Relaxed structures from a DFT study of an O vacancy near the interface of amorphous HfO2 on amorphous InGa3Zn2O8

They can include metastable forms and reference structures, such as a clean host or a free molecule. Learned potentials proposed many of the starting structures, and made any amorphous part.

A periodic cell (Ga60Hf80In20O319Zn40), relaxed in HSE06:
519
Lattice="11 11 0 -11 11 0 0 0 25.96" pbc="T T T"
O -4.758 8.418 0.018
O 6.256 8.412 0.013
Ga 0.854 4.858 0.158
Ga 0.854 15.855 0.16
O 0.641 1.353 0.403
O 0.639 12.351 0.4
Ga -9.212 9.374 0.565
Ga 1.792 9.375 0.564
O 4.504 5.757 0.732
O -6.72 10.993 0.667
O 4.292 10.995 0.662
O 4.497 16.755 0.734
O -0.734 5.854 0.928
O 0.462 8.118 0.853
O -7.582 8.465 0.91
O 3.425 8.469 0.909
O -0.735 16.854 0.928
O 0.457 19.118 0.855
Zn -6.237 12.894 0.995
Zn 4.766 12.896 0.992
In -1.241 2.445 1.108
In -1.242 13.442 1.11
O -3.288 9.97 1.292
O 7.718 9.975 1.283
O 1.816 5.52 1.645
O 1.813 16.519 1.648
O -3.827 5.854 1.7
Zn -3.705 11.854 1.694
Zn 7.298 11.856 1.688
O -3.824 16.854 1.698
Zn -3.937 7.972 1.775
Zn 7.066 7.973 1.776
In -1.22 9.803 1.828
In 9.781 9.802 1.828
O -9.96 10.382 1.959
O 1.043 10.382 1.959
Ga -6.512 9.776 2.094
Ga 4.492 9.779 2.092
O -4.783 13.622 2.14
O 6.217 13.625 2.137
Zn -5.302 15.582 2.072
Zn 5.693 15.584 2.072
Ga -9.595 12.295 2.154
Ga 1.405 12.294 2.151
O -7.848 13.033 2.193
O 3.153 13.032 2.191
Ga 0.503 6.778 2.253
Ga 0.499 17.777 2.253
O 0.589 3.03 2.404
In 3.459 6.768 2.447
O -2.004 7.782 2.352
O 0.59 14.027 2.405
In 3.454 17.767 2.45
O -2.004 18.785 2.354
O -2.096 3.737 2.546
Ga -2.114 5.625 2.53
O -1.653 11.857 2.475
O 9.347 11.858 2.473
O -2.096 14.733 2.549
Ga -2.116 16.621 2.531
Zn 2.607 3.853 2.695
Zn 2.606 14.851 2.696
O -5.795 8.079 2.86
O 5.209 8.08 2.86
O -5.23 11.051 2.98
O 5.773 11.053 2.977
O 1.718 7.85 3.135
O 1.712 18.848 3.137
O 4.218 4.916 3.365
O 4.215 15.914 3.367
O -0.412 5.8 3.536
O -7.664 10.168 3.48
O 3.34 10.17 3.478
O -0.414 16.797 3.537
Zn -3.452 13.882 3.613
Zn 7.547 13.886 3.609
Ga -9.495 9.651 3.733
Ga 1.509 9.652 3.733
Zn -6.954 12.01 3.711
Zn 4.047 12.012 3.709
Ga 0.15 4.076 3.891
Ga 0.149 15.073 3.892
O -0.713 9.634 3.974
O -0.713 20.635 3.976
O -9.835 11.753 4.092
O 1.166 11.75 4.093
O -2.815 6.046 4.299
O -2.817 17.046 4.299
In -1.966 7.958 4.496
Ga -4.263 10.644 4.465
Ga 6.738 10.644 4.463
In -0.92 11.783 4.507
In 10.079 11.786 4.505
In -1.966 18.957 4.497
O 1.886 4.288 4.562
O 1.884 15.288 4.563
Ga -5.572 7.871 4.712
Ga 5.429 7.871 4.712
O -3.921 8.879 4.68
O 7.079 8.879 4.681
O 3.468 6.901 4.883
O -2.98 11.947 4.947
O 8.019 11.948 4.946
O 3.468 17.902 4.882
O -0.761 2.962 5.035
O -0.76 13.959 5.037
O -4.398 14.565 5.093
O 6.602 14.566 5.091
Ga 3.454 5.057 5.158
Ga 3.451 16.057 5.159
O -7.319 12.957 5.286
O 3.679 12.956 5.285
Ga -3.785 5.191 5.554
O 1.602 9.289 5.586
Ga -3.785 16.19 5.556
O 1.602 20.29 5.586
O -5.106 6.435 5.718
O 5.894 6.434 5.718
O -5.14 11.224 5.974
O 5.857 11.225 5.971
In -9.098 12.241 6.026
In 1.902 12.238 6.027
Ga 2.754 8.02 6.133
Ga 2.754 19.021 6.132
Zn -5.936 13.905 6.171
Zn 5.063 13.907 6.168
O -6.434 8.684 6.343
O 4.566 8.684 6.342
O -1.279 7.894 6.451
O -1.278 18.892 6.45
O -0.205 0.316 6.564
O -0.205 11.315 6.566
Zn 0.007 9.311 6.692
Zn 0.005 20.312 6.691
Ga -0.557 3.396 6.802
O 4.068 4.53 6.833
Ga -3.567 12.087 6.764
Ga 7.43 12.088 6.76
Ga -0.556 14.391 6.804
O 4.067 15.53 6.833
Ga -6.264 10.368 7.114
Ga 4.735 10.368 7.113
O 1.045 2.633 7.316
O -0.463 5.14 7.292
O -3.058 5.183 7.273
O 1.046 13.63 7.319
O -0.461 16.136 7.289
O -3.056 16.179 7.273
Zn -5.343 7.225 7.419
Zn 5.655 7.224 7.419
O -7.978 10.993 7.387
O 3.021 10.992 7.39
O -1.917 2.325 7.57
Ga -1.881 6.608 7.62
O -4.686 13.312 7.573
O -1.915 13.321 7.575
O 6.312 13.314 7.569
Ga -1.88 17.605 7.618
O 2.048 7.418 7.715
O 2.049 18.414 7.712
O -2.706 10.754 7.79
O 8.292 10.754 7.784
O -3.599 7.641 8.231
O 7.402 7.639 8.226
Ga -1.102 11.643 8.197
Ga 9.894 11.648 8.19
Zn 0.925 5.886 8.279
Zn 0.927 16.883 8.275
O -5.23 10.388 8.615
O 5.772 10.386 8.611
In -3.315 3.601 8.671
O 0.411 9.787 8.668
In -3.315 14.598 8.675
O 0.414 20.783 8.664
Ga 4.207 4.663 8.77
Ga 4.208 15.664 8.77
O -6.454 6.65 8.895
O 4.544 6.648 8.895
Ga -3.557 9.405 8.858
Ga 7.444 9.403 8.852
Ga -8.801 10.328 8.9
Ga 2.199 10.327 8.905
Zn 1.776 2.65 9.021
Zn 1.778 13.645 9.023
O -0.803 6.888 9.213
Zn -5.538 12.54 9.19
Zn 5.463 12.538 9.185
O -7.232 13.873 9.157
O 3.77 13.872 9.158
O -0.801 17.883 9.21
Ga 2.848 7.381 9.455
Ga 2.85 18.381 9.451
O 2.369 5.456 9.602
O -7.547 9.168 9.588
O 3.453 9.168 9.591
O -4.987 15.628 9.561
O 6.013 15.629 9.562
O 2.372 16.454 9.599
Ga -0.277 8.676 10.017
O -9.051 11.772 9.964
O 1.95 11.768 9.973
O -1.103 11.979 10.028
O 9.893 11.979 10.019
Ga -0.275 19.672 10.011
O -2.054 9.309 10.128
O 8.951 9.304 10.122
O -3.825 13.048 10.091
O 7.176 13.05 10.084
In -4.683 6.632 10.201
In 6.317 6.63 10.198
O -2.132 4.154 10.439
O -2.132 15.149 10.442
O -4.577 8.823 10.484
O 6.426 8.82 10.477
O 1.337 7.817 10.614
O 1.338 18.814 10.608
Ga -1.445 5.861 10.682
Ga -6.136 9.883 10.672
Ga 4.869 9.881 10.672
Ga -1.444 16.857 10.678
O 1.112 3.141 10.755
O -6.182 11.703 10.781
O 4.824 11.702 10.776
O 1.121 14.14 10.758
Ga -2.694 11.933 11.015
Ga 8.305 11.936 11.011
Zn -10.527 11.433 11.113
Zn 0.476 11.431 11.127
O -2.856 6.848 11.171
In -7.702 12.987 11.215
In 3.306 12.988 11.214
O -2.855 17.843 11.167
Ga 1.835 4.791 11.406
Ga 1.841 15.794 11.401
Zn 7.238 14.473 11.549
Zn -3.755 14.473 11.556
O 3.526 4.007 11.703
O -0.024 5.326 11.698
Ga -3.049 8.799 11.68
Ga 7.954 8.797 11.672
O 3.529 15.008 11.709
O -0.022 16.32 11.692
O -5.918 6.661 11.877
O 5.088 6.657 11.879
O 0.084 9.584 11.861
O 0.096 20.59 11.857
In -0.731 3.153 12.034
In -0.718 14.144 12.038
O -3.307 10.68 12.207
O 7.695 10.677 12.196
O -6.474 9.373 12.387
O 4.541 9.373 12.389
Ga 4.721 5.042 12.538
Ga 1.131 8.021 12.504
O -2.639 13.097 12.501
O 8.351 13.098 12.497
Ga 4.72 16.048 12.544
Ga 1.135 19.023 12.497
O -0.043 1.278 12.787
O 2.113 6.308 12.84
O -0.025 12.28 12.804
O 2.116 17.309 12.831
O -8.229 11.933 12.918
O 2.799 11.935 12.923
O -4.772 15.105 12.973
O 6.234 15.118 12.966
Zn 5.7 8.049 13.192
Zn -5.305 8.055 13.187
O 1.269 3.7 13.331
O 1.266 14.7 13.337
O -0.401 7.387 13.434
O -3.397 8.234 13.368
O 7.606 8.235 13.361
O -0.404 18.393 13.412
Zn -0.615 10.413 13.468
Zn 10.392 10.417 13.462
Zn -7.559 10.218 13.616
Zn 3.453 10.213 13.617
O -1.297 4.205 13.812
O -1.295 15.2 13.814
Hf 0.27 5.504 13.889
Hf 0.26 16.509 13.875
Hf 1.501 1.905 14.098
O 2.112 8.611 14.058
Hf -3.589 11.794 14.087
Hf 7.403 11.781 14.08
Hf 1.538 12.914 14.105
O 2.099 19.608 14.063
O 4.315 5.225 14.389
O 4.332 16.231 14.398
Zn -2.084 7.422 14.53
Zn -2.08 18.444 14.528
Hf 3.187 6.911 14.714
O -2.069 10.683 14.725
O 8.938 10.671 14.712
O -5.294 13.013 14.715
O 5.714 13.013 14.697
Hf 3.188 17.908 14.712
O -6.074 7.926 14.969
O 4.927 7.925 14.972
Hf -5.225 15.009 15.042
Hf 5.803 15.007 15.035
O 0.553 10.829 15.058
O -10.427 10.874 15.075
O -4.865 10.606 15.272
O 6.131 10.604 15.271
O -2.551 13.128 15.339
O 8.422 13.106 15.339
O 1.685 5.67 15.395
O 1.671 16.661 15.371
O -7.675 10.53 15.526
O 3.317 10.562 15.522
O -8.051 13.344 15.509
O 2.993 13.399 15.504
O -3.6 5.008 15.603
O -0.885 5.895 15.643
O -3.642 16.047 15.598
O -0.905 16.934 15.622
O 0.228 2.324 15.677
O 0.347 13.236 15.739
Hf -1.771 4.016 15.831
Hf -1.834 15.067 15.819
Hf -9.417 9.456 16.146
Hf 1.583 9.467 16.148
Hf 9.916 11.848 16.097
Hf -1.067 11.853 16.105
Hf -6.394 11.952 16.114
Hf 4.598 11.983 16.105
O -3.033 7.862 16.162
O -3.039 18.884 16.156
Hf -4.826 8.836 16.426
Hf 6.164 8.846 16.432
O 2.704 7.683 16.601
O 2.706 18.664 16.598
O -0.004 8.128 16.702
O 0.004 19.11 16.703
O -5.569 14.939 17.026
O 5.445 14.939 17.023
Hf 1.806 2.917 17.142
O 0.082 4.133 17.147
Hf 0.708 6.235 17.098
Hf 1.819 13.988 17.146
O -0.031 15.122 17.082
Hf 0.693 17.203 17.082
O -0.896 10.387 17.495
O 10.107 10.378 17.485
O -5.495 7.164 17.55
O 5.486 7.161 17.556
O -5.055 12.195 17.61
O 5.941 12.189 17.606
O -2.483 4.292 17.725
Hf -1.86 8.491 17.743
O -2.542 15.269 17.726
Hf -1.864 19.485 17.741
Hf -4.111 5.599 17.79
Hf -4.142 16.6 17.808
O -1.466 1.852 17.871
O -6.053 9.692 17.909
O -3.509 9.682 17.892
O 4.944 9.677 17.925
O 7.49 9.683 17.898
O -8.822 10.052 17.892
O 2.156 10.104 17.886
O -1.474 12.837 17.882
O -7.498 12.865 17.894
O 3.502 12.887 17.887
O 2.187 15.822 18.012
Hf 3.688 8.045 18.433
Hf -7.307 8.065 18.429
O 1.042 1.68 18.503
O 1.052 12.763 18.54
O -2.744 6.84 18.692
O -2.755 17.837 18.684
Hf -5.735 13.829 18.795
Hf 5.287 13.829 18.79
Hf -0.907 3.654 18.931
O -0.22 5.769 18.941
Hf -0.938 14.645 18.915
O -0.236 16.761 18.921
O 1.66 7.52 18.991
O 1.668 18.501 18.991
Hf -4.588 10.931 19.207
Hf 6.414 10.929 19.209
Hf -0.919 11.418 19.244
Hf 10.098 11.418 19.229
Hf -8.306 11.461 19.313
Hf 2.682 11.499 19.305
O -4.905 15.738 19.429
O 6.134 15.728 19.42
O -0.859 8.438 19.547
O -0.86 19.423 19.543
O 3.805 6.379 19.642
O 3.846 17.428 19.658
O -4.092 13.086 19.797
O 6.92 13.081 19.791
Hf 1.764 5.633 19.945
Hf 1.783 16.611 19.918
O -6.365 11.915 19.981
O 4.631 11.926 19.979
O -7.721 9.403 20.088
O 3.271 9.397 20.086
O -2.635 10.803 20.104
O 8.379 10.803 20.099
O -10.212 10.765 20.172
O 0.786 10.788 20.174
O 0.798 3.863 20.295
O -2.099 4.522 20.31
O 0.742 14.886 20.322
O -2.13 15.52 20.29
O -1.078 2.068 20.438
O -1.111 13.069 20.448
O 4.216 14.441 20.432
Hf -1.539 17.503 20.447
Hf -1.539 6.518 20.454
Hf 0.971 8.779 20.515
O -6.787 14.425 20.453
Hf 0.965 19.756 20.51
O -4.858 9.75 20.918
O 6.147 9.757 20.921
O -8.62 12.575 21.116
O 2.375 12.602 21.121
Hf 4.723 5.314 21.187
Hf 4.734 16.328 21.179
O 0.412 6.797 21.279
O -2.944 7.698 21.33
Hf -3.431 14.278 21.271
Hf 7.564 14.29 21.263
O 0.408 17.784 21.275
O -2.94 18.693 21.321
Hf 0.588 2.261 21.533
Hf 0.571 13.273 21.527
O 2.662 16.598 21.742
O 2.659 5.61 21.764
Hf -2.907 9.642 21.798
Hf 8.106 9.639 21.791
Hf -6.621 9.051 21.868
Hf 4.379 9.06 21.862
O -0.734 9.478 21.93
O -0.727 20.463 21.932
O -4.374 4.933 21.984
O -5.719 7.188 22.008
O 5.278 7.189 21.984
Hf -6.784 13.001 22.006
Hf 4.213 13.01 21.995
O -4.38 15.922 21.987
O 2.28 8.454 22.146
O 2.284 19.438 22.138
O -1.876 5.753 22.52
O -6.752 10.964 22.535
O 4.245 10.973 22.529
O -4.78 13.153 22.513
O 6.221 13.164 22.504
O -1.881 16.736 22.504
O -2.308 2.811 22.886
O -2.312 13.808 22.902
O -6.773 14.969 22.906
O 4.231 14.972 22.897
Hf -3.78 17.699 22.945
Hf -3.78 6.705 22.959
O 0.494 3.457 23.115
Hf 1.633 6.788 23.084
O 0.484 14.457 23.122
Hf 1.63 17.772 23.07
O 0.433 0.932 23.236
O 0.43 11.933 23.237
O 7.137 8.741 23.449
O -3.875 8.748 23.453
O -2.339 10.752 23.485
O 8.67 10.75 23.479
Hf -0.348 10.155 23.736
Hf -0.338 21.146 23.735
Hf -1.319 4.339 23.814
Hf -1.327 15.343 23.825
O 0.341 8.222 23.981
O -6.754 8.925 24.018
O 4.259 8.93 24.013
O -7.833 12.707 24.02
O 3.169 12.714 24.021
O 0.351 19.213 23.98
O 3.086 6.367 24.422
Hf -3.902 13.231 24.412
Hf 7.1 13.233 24.403
O 3.088 17.357 24.409
O 0.29 5.797 24.492
O -5.228 5.98 24.468
O 5.771 5.986 24.46
O 0.292 16.792 24.492
Hf -7.072 10.86 24.568
Hf 3.931 10.867 24.563
Hf 1.276 2.17 24.678
O -4.916 11.329 24.714
O 6.091 11.331 24.701
Hf 1.274 13.171 24.675
O -2.581 17.725 24.75
Hf 4.134 4.497 24.782
O -2.595 6.752 24.767
Hf 4.134 15.491 24.774
O -2.979 4 24.967
O -9.079 10.319 24.974
O 1.932 10.319 24.975
O -2.984 14.993 24.982
Hf -3.513 9.939 25.129
Hf 7.493 9.939 25.12
Hf -0.822 7.367 25.388
Hf -6.393 7.462 25.364
Hf 4.614 7.47 25.362
O -5.585 14.025 25.41
O 5.421 14.024 25.405
Hf -0.818 18.363 25.384
O -0.336 3.497 25.514
O 2.32 3.826 25.46
O -1.402 9.436 25.491
O -0.338 14.497 25.52
O 2.32 14.826 25.46
O -1.4 20.429 25.482
Zn -3.777 5.527 25.791
Zn -3.782 16.532 25.788
O -2.781 12.364 25.897
O 8.222 12.373 25.892
